Relaxed structures: P63/mmc BN(0001) on P213 FeSi(110)

10 cells of BN(0001) on 2 of FeSi(110), with [1-100] along [001]; the film is strained by +1.5% and −0.6% in the plane and +0.6% along its normal. The learned potential PET-MAD placed the film on the substrate, for up to three pairs of terminations. DFT then relaxed up to 6 Å on each side of the interface, with the rest of the substrate held and the rest of the film rigid, and the same atoms of each slab alone.

The strained slab of P63/mmc BN(0001) alone (60 B and 60 N atoms), relaxed in r2SCAN+rVV10:
120
Lattice="4.3987 0 0 0 12.4413 0 0 0 30.24" pbc="T T F"
N 2.521 0.434 6.77
B 3.982 0.434 6.769
N 0.322 1.678 6.77
B 1.783 1.678 6.769
N 2.521 2.923 6.77
B 3.983 2.923 6.77
N 0.322 4.167 6.77
B 1.783 4.167 6.77
N 2.521 5.411 6.77
B 3.982 5.411 6.77
N 0.322 6.655 6.77
B 1.783 6.655 6.769
N 2.521 7.899 6.77
B 3.982 7.899 6.77
N 0.322 9.143 6.77
B 1.783 9.143 6.769
N 2.521 10.387 6.77
B 3.982 10.387 6.769
N 0.322 11.632 6.77
B 1.783 11.631 6.77
B 2.493 0.44 10.113
N 3.954 0.44 10.113
B 0.293 1.684 10.113
N 1.754 1.684 10.113
B 2.493 2.928 10.113
N 3.954 2.928 10.113
B 0.293 4.172 10.113
N 1.754 4.172 10.113
B 2.493 5.416 10.113
N 3.954 5.416 10.113
B 0.294 6.66 10.113
N 1.754 6.66 10.113
B 2.493 7.904 10.113
N 3.953 7.904 10.113
B 0.293 9.148 10.113
N 1.754 9.148 10.113
B 2.493 10.392 10.114
N 3.954 10.393 10.113
B 0.293 11.637 10.113
N 1.754 11.637 10.113
N 2.496 0.445 13.489
B 3.957 0.445 13.49
N 0.297 1.689 13.489
B 1.758 1.689 13.49
N 2.496 2.933 13.489
B 3.957 2.933 13.49
N 0.297 4.177 13.489
B 1.758 4.177 13.49
N 2.496 5.421 13.489
B 3.957 5.421 13.49
N 0.297 6.665 13.489
B 1.758 6.665 13.49
N 2.496 7.91 13.489
B 3.957 7.91 13.49
N 0.297 9.154 13.489
B 1.758 9.154 13.49
N 2.496 10.398 13.489
B 3.957 10.398 13.49
N 0.297 11.642 13.489
B 1.758 11.642 13.49
B 2.493 0.445 16.744
N 3.954 0.445 16.745
B 0.293 1.689 16.744
N 1.754 1.689 16.745
B 2.493 2.933 16.744
N 3.954 2.933 16.745
B 0.293 4.177 16.744
N 1.754 4.177 16.745
B 2.493 5.421 16.744
N 3.954 5.421 16.745
B 0.293 6.665 16.744
N 1.754 6.665 16.745
B 2.493 7.91 16.744
N 3.954 7.91 16.745
B 0.293 9.154 16.744
N 1.754 9.154 16.745
B 2.493 10.398 16.744
N 3.954 10.398 16.745
B 0.293 11.642 16.744
N 1.754 11.642 16.745
N 2.501 0.435 20.113
B 3.962 0.435 20.112
N 0.302 1.679 20.113
B 1.763 1.68 20.112
N 2.501 2.924 20.113
B 3.962 2.924 20.112
N 0.302 4.168 20.113
B 1.763 4.168 20.112
N 2.501 5.412 20.113
B 3.962 5.412 20.112
N 0.302 6.656 20.113
B 1.763 6.656 20.112
N 2.501 7.9 20.113
B 3.962 7.9 20.112
N 0.302 9.144 20.113
B 1.763 9.144 20.112
N 2.501 10.388 20.113
B 3.962 10.388 20.112
N 0.302 11.632 20.113
B 1.763 11.633 20.112
B 2.496 0.436 23.471
N 3.957 0.436 23.47
B 0.297 1.68 23.471
N 1.758 1.68 23.47
B 2.496 2.924 23.471
N 3.957 2.924 23.47
B 0.297 4.168 23.471
N 1.758 4.168 23.47
B 2.496 5.413 23.471
N 3.957 5.412 23.47
B 0.297 6.657 23.471
N 1.758 6.657 23.47
B 2.496 7.901 23.471
N 3.957 7.901 23.47
B 0.297 9.145 23.471
N 1.758 9.145 23.47
B 2.496 10.389 23.471
N 3.957 10.389 23.47
B 0.297 11.633 23.471
N 1.758 11.633 23.47
